Relaxed structures: CuGa2 with Al on 3 of 14 Ga sites

The cell and atoms relaxed within their starting symmetry. The learned potential PET-MAD chose the sites of any additives.

The crystal (Al3Cu7Ga11), relaxed in r2SCAN:
21
Lattice="6.2948 0.0007 -0.0015 1.2598 6.8698 -0.0342 2.5165 2.0706 7.3582" pbc="T T T"
Ga 4.4 1.713 0.348
Ga 6.919 4.49 0.654
Cu 5.031 6.184 1.013
Ga 1.886 1.02 1.42
Al 4.411 3.818 1.745
Cu 2.515 5.492 2.075
Ga 6.916 7.205 2.435
Ga 1.895 3.108 2.777
Cu 6.302 4.807 3.127
Al 4.4 6.477 3.471
Ga 5.662 2.418 3.839
Cu 3.78 4.116 4.2
Ga 8.19 5.834 4.546
Ga 3.146 1.717 4.89
Cu 7.562 3.438 5.241
Ga 5.679 5.155 5.597
Al 8.183 7.952 5.914
Cu 5.029 2.758 6.302
Ga 3.147 4.467 6.669
Ga 5.663 7.238 6.968
Cu 8.807 2.077 7.351
